Relaxed surfaces of Co2RhS4 (Imma)

Miller indices refer to the conventional cell with roughly a = 6.7 Å, b = 6.8 Å, c = 9.5 Å. A slab's termination, or an adsorbate's site, needn't be the most stable one. Unless it was free, the lattice is the bulk crystal's, which may come from another functional.

A (001) slab (12 Co, 6 Rh and 24 S atoms, net moment 0.1 μB), relaxed in r2SCAN with the first 14 atoms held:
42
Lattice="6.7808 0 0 0 6.86 0 0 0 27.7553" pbc="T T F"
S 1.792 5.145 11.995
S 4.989 5.145 11.995
Rh 3.39 0 12.143
Rh 3.39 3.43 12.143
S 1.792 1.715 12.291
S 4.989 1.715 12.291
Co 0 5.145 13.351
S 3.39 0.185 14.497
S 3.39 3.245 14.497
S 0 0.185 14.614
Co 1.695 1.715 14.556
Co 5.086 1.715 14.556
S 0 3.245 14.614
Co 3.39 5.145 15.76
S 1.574 1.715 7.317
S 5.207 1.715 7.317
Rh 0 0.005 7.477
Rh 0 3.425 7.477
S 1.586 5.145 7.47
S 5.195 5.145 7.47
Co 3.39 1.715 8.522
S 0 3.648 9.695
Co 1.682 5.145 9.732
Co 5.099 5.145 9.732
S 0 6.642 9.695
S 3.39 3.61 9.788
S 3.39 6.68 9.788
Co 0 1.715 10.922
S 1.63 1.715 16.911
S 5.151 1.715 16.911
Rh 0 3.522 16.943
Rh 0 6.768 16.943
S 1.628 5.145 17.053
S 5.153 5.145 17.053
Co 3.39 1.715 18.29
Co 0 1.715 18.708
Co 1.751 5.145 19.175
Co 5.03 5.145 19.175
S 3.39 3.674 19.384
S 3.39 6.616 19.384
S 0 3.728 19.491
S 0 6.562 19.491

A (011) slab (16 Co, 8 Rh and 32 S atoms), relaxed in r2SCAN with the first 22 atoms held:
56
Lattice="6.7808 0 0 0 11.8401 0 0 0 25.5226" pbc="T T F"
S 1.792 1.072 11.449
S 4.989 1.072 11.449
S 1.599 6.992 11.449
S 5.182 6.992 11.449
S 3.39 3.757 11.48
S 0 3.852 11.548
S 0 9.677 11.48
S 3.39 9.772 11.548
Co 1.695 2.918 12.761
Co 5.086 2.918 12.761
Rh 0 5.878 12.761
Co 1.695 8.838 12.761
Co 5.086 8.838 12.761
Rh 3.39 11.798 12.761
S 3.39 1.984 13.974
S 0 2.079 14.042
S 0 7.904 13.974
S 3.39 8 14.042
S 1.599 4.764 14.073
S 5.182 4.764 14.073
S 1.792 10.684 14.073
S 4.989 10.684 14.073
S 2.188 8.507 8.325
S 6.777 6.037 8.398
S 5.453 9.091 8.449
S 3.265 0.048 8.479
S 6.328 0.27 8.471
S 1.624 2.925 8.5
S 4.736 3.437 8.536
S 3.873 5.475 8.615
Rh 0.676 10.18 8.674
Co 1.417 0.921 9.08
Co 1.953 6.426 9.102
Co 6.728 4.061 9.332
Co 3.578 9.885 9.281
Rh 3.428 2.093 9.895
Rh 6.707 7.886 9.928
Co 6.643 11.733 10.643
Co 3.475 5.85 10.792
Co 0.084 11.827 14.73
Co 3.252 5.944 14.879
Rh 0.038 3.744 15.627
Rh 3.317 9.791 15.594
Co 3.338 1.775 16.19
Co 0.187 7.792 16.242
Co 4.807 4.916 16.443
Co 5.343 11.252 16.42
Rh 4.067 7.497 16.849
S 0.483 0.361 16.906
S 1.346 2.4 16.987
S 5.015 2.911 17.022
S 6.655 5.789 17.044
S 2.937 5.567 17.052
S 2.063 8.585 17.074
S 3.386 11.64 17.124
S 5.578 9.171 17.197

A (110) slab (24 Co, 12 Rh and 48 S atoms), relaxed in r2SCAN with the first 30 atoms held:
84
Lattice="6.8222 0 0 0.0065 13.6443 0 0 0 28.8076" pbc="T T F"
Co 3.484 5.048 11.993
Co 3.487 11.871 11.993
S 1.651 1.678 13.068
S 5.349 1.683 13.129
S 1.654 8.5 13.068
S 5.352 8.505 13.129
Co 0.081 3.332 13.198
Rh 0.082 6.743 13.198
Co 0.084 10.154 13.198
Rh 0.086 13.565 13.198
S 1.635 4.981 13.267
S 5.333 4.986 13.328
S 1.638 11.803 13.267
S 5.336 11.808 13.328
Co 3.5 1.615 14.404
Co 3.503 8.437 14.404
S 0.049 3.447 15.479
S 0.046 6.571 15.541
S 0.052 10.269 15.479
S 0.049 13.393 15.541
Rh 1.807 5.018 15.609
Co 5.218 5.018 15.609
Rh 1.81 11.84 15.609
Co 5.221 11.84 15.609
S 3.568 3.465 15.678
S 3.565 6.589 15.74
S 3.571 10.287 15.678
S 3.568 13.411 15.74
Co 0.111 1.598 16.815
Co 0.114 8.42 16.815
S 4.779 8.48 7.803
S 5.264 5.302 8.264
S 5.028 1.543 8.391
S 2.076 5.131 8.406
S 4.93 11.932 8.448
S 1.916 11.993 8.411
S 2.023 1.656 8.534
Rh 3.545 3.379 8.491
S 1.801 8.286 8.527
Rh 3.385 10.228 8.525
Co 3.492 6.774 8.592
Co 6.395 7.307 8.628
Co 3.455 13.597 8.618
Co 0.211 4.994 9.592
Co 0.036 11.903 9.58
S 3.422 0.102 10.737
S 3.438 3.195 10.71
S 3.414 6.916 10.731
S 3.393 10.009 10.725
Co 1.805 1.647 10.806
Rh 5.168 1.644 10.784
S 0.167 6.893 10.837
Co 1.79 8.461 10.815
Rh 5.115 8.496 10.79
S 0.125 0.106 10.857
S 0.137 3.209 10.925
S 0.099 10.044 10.916
S 5.112 5.04 17.896
S 1.984 11.871 17.932
S 5.094 11.863 17.872
Rh 3.543 3.255 18.022
S 1.997 5.042 17.963
Co 3.542 6.714 18.009
Rh 3.534 10.077 18.028
Co 3.534 13.538 18.015
S 1.988 1.522 18.08
S 5.092 1.506 18.139
S 1.99 8.335 18.072
S 5.088 8.349 18.123
Co 0.088 11.826 19.136
Co 0.127 4.991 19.26
Co 1.847 1.562 20.209
Co 1.833 8.37 20.202
S 3.518 6.9 20.279
S 3.45 13.632 20.322
Rh 5.302 1.52 20.382
S 3.524 3.026 20.401
S 0.213 3.054 20.409
S 0.207 6.908 20.415
Rh 5.295 8.411 20.357
S 3.419 9.946 20.461
S 0.297 10.039 20.455
S 0.324 13.565 20.505
Co 2.043 11.802 20.693

A (010) slab (12 Co, 6 Rh and 24 S atoms, net moment 0.5 μB), relaxed in r2SCAN with the first 14 atoms held:
42
Lattice="6.7808 0 0 0 9.6503 0 0 0 23.1002" pbc="T T F"
Co 3.39 1.208 10.6
Co 0 3.617 10.6
S 1.792 4.973 10.6
S 4.989 4.973 10.6
Co 1.695 7.238 10.6
Co 5.086 7.238 10.6
S 1.599 9.503 10.6
S 5.182 9.503 10.6
S 3.39 7.179 12.13
S 0 7.296 12.13
Rh 0 0 12.315
Rh 3.39 4.825 12.315
S 0 2.354 12.5
S 3.39 2.471 12.5
S 1.468 0.196 6.908
S 4.901 4.655 6.913
S 1.77 4.568 7.008
S 5.084 0.335 7.097
Co 1.438 2.377 7.48
Co 4.807 2.514 7.528
Co 6.732 5.288 7.999
Co 3.26 9.179 8.022
Rh 6.754 0.04 8.769
Rh 3.384 4.771 8.765
S 6.53 2.343 8.878
S 3.128 2.486 8.879
S 3.383 7.173 9.075
S 6.775 7.292 9.073
S 5.12 0.196 13.956
Co 1.695 2.41 14.035
Co 5.086 2.41 14.013
S 5.056 4.626 13.958
Co 0 6.064 14.041
Co 3.395 8.409 14.043
S 1.59 0.128 14.079
S 1.805 4.694 14.078
S 0.011 2.251 15.561
S 3.382 2.572 15.563
Rh 3.545 4.88 15.581
Rh 6.629 9.593 15.583
S 4.002 7.174 15.818
S 6.175 7.298 15.818

A (110) slab (36 Co, 18 Rh and 72 S atoms, net moment 0.2 μB), relaxed in r2SCAN with the first 42 atoms held:
126
Lattice="9.6457 0 0 4.8228 14.4754 0 0 0 27.7321" pbc="T T F"
S 2.364 2.471 11.993
S 7.187 7.296 11.993
S 12.009 12.121 11.993
Rh 7.318 0 12.123
Co 9.73 2.413 12.123
S 9.798 4.677 12.054
Rh 2.495 4.825 12.123
Co 4.907 7.238 12.123
S 4.975 9.503 12.054
Rh 7.318 9.65 12.123
Co 9.73 12.063 12.123
S 9.798 14.328 12.054
S 9.662 0.148 12.191
S 4.839 4.973 12.191
S 9.662 9.798 12.191
S 7.45 2.354 12.253
S 2.627 7.179 12.253
S 7.45 12.004 12.253
Co 3.715 1.208 13.328
Co 8.538 6.033 13.328
Co 3.715 10.858 13.328
S 9.626 2.354 14.404
S 4.803 7.179 14.404
S 9.626 12.004 14.404
Rh 0.112 0 14.534
S 7.414 0.148 14.465
Co 7.346 2.413 14.534
Rh 4.935 4.825 14.534
S 2.591 4.973 14.465
Co 2.523 7.238 14.534
Rh 9.758 9.65 14.534
S 7.414 9.798 14.465
Co 7.346 12.063 14.534
S 7.278 4.677 14.603
S 12.101 9.503 14.603
S 7.278 14.328 14.603
S 5.067 2.471 14.664
S 9.889 7.296 14.664
S 5.067 12.121 14.664
Co 1.332 3.617 15.74
Co 6.155 8.442 15.74
Co 10.977 13.268 15.74
S 4.77 0.195 7.315
S 9.593 5.02 7.315
S 4.77 9.845 7.315
S 7.089 2.484 7.423
S 4.942 4.62 7.379
S 11.911 7.309 7.423
S 9.765 9.446 7.379
S 7.089 12.134 7.423
S 4.942 14.271 7.379
S 2.629 2.331 7.462
Rh 7.253 4.818 7.454
S 7.452 7.156 7.462
Rh 12.076 9.643 7.454
S 12.274 11.981 7.462
Rh 7.253 14.468 7.454
Co 4.864 2.42 7.575
Co 9.687 7.245 7.575
Co 4.864 12.07 7.575
Co 8.496 1.19 8.497
Co 3.673 6.015 8.497
Co 8.496 10.841 8.497
Rh 4.858 0.029 9.704
S 2.533 0.17 9.668
Co 2.478 2.409 9.731
S 4.719 2.355 9.691
Rh 9.681 4.854 9.704
S 7.356 4.995 9.668
Co 7.301 7.234 9.731
S 9.542 7.18 9.691
Rh 4.858 9.679 9.704
S 12.179 9.82 9.668
S 4.719 12.005 9.691
Co 12.124 12.059 9.731
S 9.82 2.471 9.83
S 2.393 4.68 9.771
S 4.998 7.296 9.83
S 7.216 9.505 9.771
S 9.82 12.121 9.83
S 12.038 14.33 9.771
Co 6.114 3.617 10.944
Co 10.937 8.442 10.944
Co 6.114 13.267 10.944
Rh 2.673 0.117 16.902
Co 4.931 2.371 16.903
S 7.319 2.457 16.901
S 5.035 4.722 16.944
Rh 7.495 4.942 16.902
Co 9.754 7.196 16.903
S 2.497 7.282 16.901
S 9.857 9.548 16.944
Rh 12.318 9.767 16.902
Co 4.931 12.021 16.903
S 7.319 12.107 16.901
S 5.035 14.373 16.944
S 4.966 0.165 17.003
S 2.73 2.414 16.978
S 9.789 4.99 17.003
S 7.553 7.239 16.978
S 4.966 9.815 17.003
S 12.376 12.064 16.978
Co 8.574 1.172 18.237
Co 3.751 5.997 18.237
Co 8.574 10.822 18.237
Co 6.217 3.593 18.603
Co 11.04 8.418 18.603
Co 6.217 13.243 18.603
Co 2.556 2.404 19.089
Co 7.379 7.229 19.089
Co 12.202 12.054 19.089
Rh 9.853 4.755 19.229
Rh 5.031 9.58 19.229
Rh 9.853 14.405 19.229
S 10.008 2.454 19.312
S 5.185 7.279 19.312
S 10.008 12.105 19.312
S 4.77 2.247 19.38
S 2.504 4.588 19.409
S 9.593 7.072 19.38
S 7.327 9.413 19.409
S 4.77 11.897 19.38
S 12.15 14.238 19.409
S 2.7 0.195 19.548
S 7.523 5.02 19.548
S 12.346 9.845 19.548

A (031) slab (40 Co, 20 Rh and 80 S atoms), relaxed in r2SCAN:
140
Lattice="13.5616 0 0 3.3904 14.8763 0 0 0 25.4653" pbc="T T F"
S 12.693 1.809 7.437
S 15.129 9.41 7.547
S 10.59 1.664 7.734
S 3.581 1.828 7.725
S 8.437 9.215 7.766
S 11.965 9.562 7.759
Rh 3.712 14.85 7.819
S 5.163 9.595 7.918
S 5.492 1.126 8.163
Rh 10.258 3.849 8.349
Rh 3.385 3.961 8.381
Co 3.313 8.542 8.594
Co 10.302 8.456 8.717
Co 15.314 11.323 8.725
S 15.568 13.598 8.653
S 11.781 13.669 8.652
Co 11.695 11.464 8.848
S 10.154 6.169 8.922
S 13.574 6.391 8.934
Co 8.234 11.057 8.886
S 8.505 13.166 8.9
S 5.272 13.666 8.879
S 3.396 6.269 8.974
S 6.757 6.42 9.035
Co 4.992 11.502 8.977
Co 7.138 14.83 9.051
Co 13.674 14.791 9.194
Rh 13.597 8.781 9.293
Rh 6.822 8.789 9.441
Co 13.541 2.246 9.547
Co 6.655 2.318 9.717
S 8.537 3.635 9.85
S 1.728 3.628 9.945
S 11.81 3.699 9.981
S 4.981 3.779 9.978
S 13.534 11.057 10.018
S 10.033 10.912 10.086
S 3.342 10.944 10.191
S 6.662 10.991 10.262
Co 1.663 5.886 10.428
Co 8.451 5.888 10.448
Co 11.892 5.883 10.396
Co 5.095 5.934 10.502
Rh 10.255 13.203 10.473
Rh 3.544 13.233 10.574
S 11.979 8.082 10.902
S 15.175 8.085 10.931
S 5.224 8.098 11.081
S 8.376 8.051 11.066
S 6.863 0.629 11.256
S 3.482 0.746 11.251
S 10.256 0.728 11.328
S 13.642 0.662 11.284
Co 10.199 9.255 11.489
Rh 3.406 3.1 11.583
Rh 10.212 3.097 11.555
Co 3.395 9.253 11.556
S 3.362 5.454 11.925
S 10.193 5.453 11.881
S 6.804 5.556 11.941
S 13.537 5.61 11.884
Co 13.63 11.795 12.103
S 8.646 13.083 12.243
Co 6.867 11.762 12.259
S 11.784 13.047 12.289
S 15.478 13.075 12.288
S 5.054 13.045 12.36
Rh 13.571 7.83 12.669
Co 1.785 0.359 12.796
Co 5.151 0.378 12.754
Co 8.54 0.365 12.807
Co 11.958 0.387 12.831
Rh 6.805 7.778 12.792
S 5.004 2.567 13.232
S 8.653 2.558 13.229
S 11.799 2.604 13.201
Co 13.657 3.848 13.24
S 1.894 2.535 13.283
Co 6.825 3.844 13.377
S 13.586 10.044 13.509
S 10.117 10.157 13.546
S 6.767 9.995 13.608
S 3.414 10.149 13.591
Co 10.144 6.415 13.909
Rh 10.183 12.5 13.923
Co 3.397 6.345 13.963
Rh 3.433 12.504 13.966
S 0.094 0.003 14.313
S 3.472 0.1 14.294
S 10.238 14.862 14.257
S 12.005 7.523 14.389
S 15.149 7.534 14.378
S 13.694 14.767 14.351
S 8.366 7.561 14.548
S 5.191 7.484 14.564
Rh 10.225 2.656 14.94
Co 11.879 9.68 14.963
Co 15.243 9.706 15.007
Rh 3.484 2.399 15.069
Co 5.105 9.689 15.067
Co 8.439 9.732 15.075
S 13.447 4.64 15.228
S 10.238 4.851 15.302
S 3.252 4.702 15.419
S 11.786 11.802 15.444
S 6.775 4.558 15.46
S 15.303 11.889 15.541
S 5.016 11.842 15.56
S 8.549 11.97 15.633
Co 13.481 13.079 15.771
Co 6.696 13.299 15.892
Rh 13.633 6.836 16.024
Rh 6.818 6.822 16.195
Co 6.894 0.819 16.366
S 13.551 9.2 16.422
Co 0.26 0.827 16.489
S 3.384 9.34 16.541
S 10.18 9.421 16.522
Rh 10.463 0.564 16.604
S 1.716 2.448 16.639
Co 11.814 4.233 16.557
Co 1.445 4.557 16.62
S 6.781 9.209 16.555
Co 4.932 4.147 16.656
Co 8.612 4.343 16.677
Co 3.664 7.032 16.711
S 8.732 2.112 16.789
S 12.07 2.116 16.794
S 5.005 1.94 16.889
Co 10.216 7.17 16.946
Rh 3.377 11.659 17.111
Rh 10.306 11.725 17.131
S 5.484 14.485 17.29
S 12.035 6.125 17.677
S 1.728 6.426 17.661
S 5.263 6.007 17.807
S 3.589 13.797 17.789
S 12.911 13.751 17.757
S 10.745 13.914 17.779
S 8.42 6.23 17.867

A (031) slab (40 Co, 20 Rh and 80 S atoms, net moment 3.6 μB), relaxed in r2SCAN:
140
Lattice="13.5616 0 0 3.3904 14.8763 0 0 0 25.4653" pbc="T T F"
S 10.738 1.705 7.731
S 3.562 1.832 7.718
S 5.288 9.395 7.676
S 15.199 9.456 7.652
S 12.018 9.607 7.72
S 12.909 1.902 7.753
S 8.511 9.2 7.807
S 5.44 1.116 8.23
Rh 10.286 3.887 8.355
Rh 3.375 3.967 8.392
Co 3.454 8.607 8.649
S 11.782 13.704 8.626
Co 10.404 8.502 8.747
S 5.258 13.445 8.704
S 15.509 13.566 8.708
Rh 0.334 0.18 8.793
Co 15.377 11.34 8.839
Co 11.704 11.497 8.83
S 8.49 13.16 8.832
S 10.153 6.202 8.928
S 13.567 6.428 8.948
Co 8.232 11.05 8.886
Co 5.115 11.229 8.879
S 3.41 6.297 8.971
S 6.774 6.403 9.029
Co 7.007 14.772 8.99
Co 13.668 14.825 9.167
Rh 13.603 8.817 9.305
Rh 6.834 8.759 9.421
Co 6.684 2.322 9.597
Co 13.47 2.485 9.765
S 8.532 3.652 9.857
S 1.734 3.706 9.961
S 5.001 3.761 9.966
S 11.789 3.806 10.019
S 13.534 11.084 10.032
S 10.031 10.932 10.063
S 3.419 10.827 10.216
S 6.725 10.954 10.311
Co 1.667 5.909 10.428
Co 8.454 5.89 10.448
Co 11.877 5.938 10.42
Rh 10.242 13.233 10.433
Co 5.105 5.914 10.489
Rh 3.466 13.083 10.584
S 11.962 8.138 10.911
S 15.151 8.087 10.954
S 5.222 8.071 11.078
S 8.362 8.055 11.073
S 3.46 0.733 11.197
S 6.845 0.658 11.207
S 13.681 0.736 11.168
S 10.235 0.741 11.3
Rh 10.19 3.114 11.546
Co 10.17 9.279 11.496
Rh 3.403 3.104 11.556
Co 3.384 9.19 11.584
S 3.364 5.453 11.918
S 10.179 5.473 11.895
S 6.805 5.554 11.941
S 13.539 5.634 11.89
Co 13.601 11.792 12.121
S 8.643 13.086 12.215
Co 6.879 11.757 12.284
S 5.042 13.019 12.32
S 15.448 13.05 12.296
S 11.766 13.067 12.259
Co 1.784 0.344 12.716
Co 5.142 0.38 12.705
Rh 13.567 7.839 12.686
Co 8.513 0.384 12.761
Co 11.936 0.363 12.778
Rh 6.796 7.773 12.796
S 1.882 2.528 13.243
S 4.999 2.562 13.206
S 8.63 2.566 13.208
S 11.789 2.584 13.177
Co 13.639 3.835 13.209
Co 6.809 3.845 13.37
S 13.582 10.05 13.525
S 6.762 9.989 13.622
S 3.419 10.129 13.603
S 10.116 10.164 13.551
Co 10.139 6.42 13.919
Rh 3.427 12.491 13.948
Rh 10.177 12.511 13.901
Co 3.408 6.341 13.966
S 3.452 0.101 14.242
S 3.483 14.873 14.249
S 10.222 14.873 14.22
S 13.707 14.797 14.346
S 11.992 7.526 14.4
S 15.15 7.531 14.385
S 5.196 7.49 14.562
S 8.365 7.558 14.559
Rh 10.208 2.621 14.913
Rh 3.472 2.394 15.029
Co 11.87 9.684 14.973
Co 15.239 9.695 15.019
Co 5.103 9.678 15.084
Co 8.436 9.73 15.081
S 13.434 4.63 15.208
S 10.226 4.823 15.288
S 3.245 4.699 15.395
S 11.781 11.816 15.433
S 6.769 4.557 15.454
S 15.301 11.888 15.536
S 5.006 11.834 15.552
S 8.551 11.979 15.629
Co 13.484 13.085 15.751
Co 6.679 13.306 15.814
Rh 13.615 6.824 16.021
Rh 6.808 6.819 16.195
Co 6.886 0.816 16.339
Co 0.279 0.814 16.443
S 13.542 9.189 16.431
Co 11.809 4.203 16.522
S 10.175 9.421 16.529
Rh 10.454 0.562 16.609
S 1.715 2.438 16.599
Co 4.923 4.143 16.639
Co 1.431 4.544 16.601
S 6.781 9.203 16.565
S 3.374 9.329 16.55
Co 8.604 4.331 16.672
Co 3.588 7.026 16.729
S 8.724 2.101 16.783
S 12.09 2.097 16.779
S 4.993 1.936 16.853
Co 10.18 7.158 16.929
Rh 3.378 11.658 17.11
Rh 10.303 11.732 17.125
S 5.496 14.484 17.284
S 11.998 6.093 17.641
S 1.674 6.394 17.696
S 12.896 13.749 17.746
S 5.231 6.01 17.782
S 3.595 13.794 17.77
S 10.73 13.919 17.764
S 8.401 6.211 17.874

A (121) slab (32 Co, 16 Rh and 64 S atoms), relaxed in r2SCAN:
112
Lattice="11.7686 0 0 3.9032 13.0741 0 0 0 26.01" pbc="T T F"
Co 8.473 1.178 7.743
S 7.776 3.183 7.76
S 2.668 6.406 7.834
S 8.92 10.301 7.807
S 5.001 12.663 7.805
S 10.848 12.844 7.821
S 8.974 6.552 7.988
S 1.831 2.899 8.065
S 3.786 9.463 8.147
Co 7.088 11.913 8.322
Rh 6.049 1.782 8.592
Co 11.939 1.475 8.674
Rh 12.75 5.037 8.675
Co 4.518 5.723 8.749
Rh 7.858 8.403 8.688
Rh 14.852 11.633 8.653
Co 13.739 8.296 8.784
Co 8.856 4.637 8.947
Co 10.625 10.992 8.995
S 9.93 0.633 9.169
S 10.892 3.697 9.249
S 11.857 7.154 9.18
S 12.83 10.355 9.218
S 4.012 0.712 9.325
S 4.839 3.656 9.443
S 5.878 7.29 9.43
S 6.668 10.187 9.643
Co 2.91 2.617 10.057
Co 4.79 9.17 10.182
S 1.898 4.528 10.652
S 2.892 8.107 10.72
S 3.818 11.108 10.729
S 1.034 1.538 10.774
S 6.696 1.557 10.756
S 8.622 8.129 10.816
S 7.751 4.715 10.944
S 9.665 11.208 11.032
Co 10.756 7.401 11.103
Co 8.827 0.84 11.158
Rh 4.893 0.265 11.497
Co 5.871 3.509 11.494
Rh 11.743 3.513 11.473
Rh 6.842 6.811 11.541
Rh 13.652 10.074 11.496
Co 7.783 10.042 11.591
Co 2.918 6.154 11.851
Co 4.852 12.708 11.959
S 3.982 2.378 12.053
S 5.888 8.9 12.164
S 9.792 2.488 12.323
S 5.032 5.477 12.254
S 10.689 5.477 12.322
S 11.703 9.03 12.331
S 6.968 12.031 12.275
S 12.623 12.016 12.403
Co 8.778 4.413 12.942
Co 10.709 10.939 13.014
S 6.864 3.337 13.553
S 7.783 6.322 13.625
S 8.797 9.875 13.634
S 9.694 12.864 13.632
S 12.519 3.321 13.681
S 14.455 9.875 13.702
S 13.598 6.452 13.792
S 15.504 12.974 13.902
Co 2.866 2.644 13.997
Co 4.8 9.198 14.105
Co 11.703 5.31 14.364
Rh 12.644 8.541 14.415
Rh 10.69 2.013 14.459
Rh 5.834 5.278 14.459
Rh 7.743 11.84 14.483
Co 13.616 11.843 14.462
Co 6.757 1.438 14.797
S 9.822 4.144 14.924
Co 8.731 7.951 14.852
S 11.735 10.637 15.012
S 10.865 7.223 15.14
S 2.78 0.74 15.181
S 8.887 0.721 15.199
S 3.9 4.244 15.227
S 4.826 7.245 15.236
S 5.82 10.824 15.304
Co 2.928 6.182 15.774
Co 4.808 12.735 15.899
S 12.818 5.165 16.313
S 13.608 8.062 16.526
S 14.648 11.696 16.513
S 11.571 1.565 16.63
S 6.656 4.997 16.737
S 8.594 11.656 16.707
S 5.654 1.645 16.786
S 7.63 8.198 16.775
Co 8.861 4.359 16.96
Co 10.631 10.715 17.009
Co 5.748 7.056 17.172
Co 3.2 9.629 17.207
Co 3.645 0.803 17.281
Rh 4.634 3.718 17.302
Rh 11.628 6.949 17.268
Rh 6.736 10.315 17.281
Rh 9.534 0.496 17.364
Co 12.398 3.439 17.634
S 3.932 5.888 17.808
S 5.887 12.453 17.891
S 10.512 8.8 17.968
S 8.639 2.508 18.134
S 10.567 5.051 18.149
S 5.05 8.946 18.122
Co 7.111 1.099 18.212
S 2.717 2.689 18.151
S 11.711 12.169 18.197
